Relaxed structures: P6/mmm LaGa2(10-11) on F-43m BN(110)

3 cells of LaGa2(10-11) on 8 of BN(110), with [11-2-3] along [1-1-1]; the film is strained by +1.7% and −2.7% in the plane and +0.5% along its normal. The learned potential PET-MAD placed the film on the substrate, for up to three pairs of terminations. DFT then relaxed up to 6 Å on each side of the interface, with the rest of the substrate held and the rest of the film rigid, and the same atoms of each slab alone.

The strained slab of P6/mmm LaGa2(10-11) alone (30 Ga and 15 La atoms), relaxed in r2SCAN+rVV10:
45
Lattice="5.1061 3.6106 0 -5.1061 10.8317 0 0 0 25.6" pbc="T T F"
Ga 2.477 4.088 6.785
Ga -0.927 6.496 6.785
Ga 0.775 12.513 6.785
La -0.545 3.43 7.051
La 1.157 9.448 7.051
La -2.247 11.855 7.051
Ga 4.788 3.747 7.571
Ga 1.384 6.154 7.571
Ga -2.02 8.561 7.571
Ga 0.685 1.556 9.393
Ga 2.387 7.574 9.393
Ga -1.017 9.981 9.393
La 2.604 4.273 9.975
La -0.8 6.68 9.975
La -4.204 9.087 9.975
Ga -0.595 3.354 10.436
Ga 1.107 9.371 10.436
Ga -2.297 11.779 10.436
Ga 0.329 4.657 12.317
Ga -3.075 7.064 12.317
Ga -1.373 13.082 12.317
La 0.566 1.38 12.802
La 2.268 7.398 12.802
La -1.136 9.805 12.802
Ga 2.504 4.121 13.286
Ga -0.9 6.528 13.286
Ga 0.802 12.546 13.286
Ga 3.419 5.414 15.194
Ga 0.015 7.821 15.194
Ga -3.389 10.228 15.194
La 0.241 4.54 15.553
La -3.163 6.947 15.553
La -1.461 12.964 15.553
Ga 0.488 1.268 16.193
Ga 2.19 7.286 16.193
Ga -1.214 9.693 16.193
Ga 1.485 2.689 18.056
Ga -1.92 5.096 18.056
Ga -0.218 11.114 18.056
La 3.434 5.444 18.469
La 0.03 7.851 18.469
La -3.374 10.258 18.469
Ga 0.426 4.802 18.731
Ga -2.978 7.209 18.731
Ga -1.276 13.227 18.731
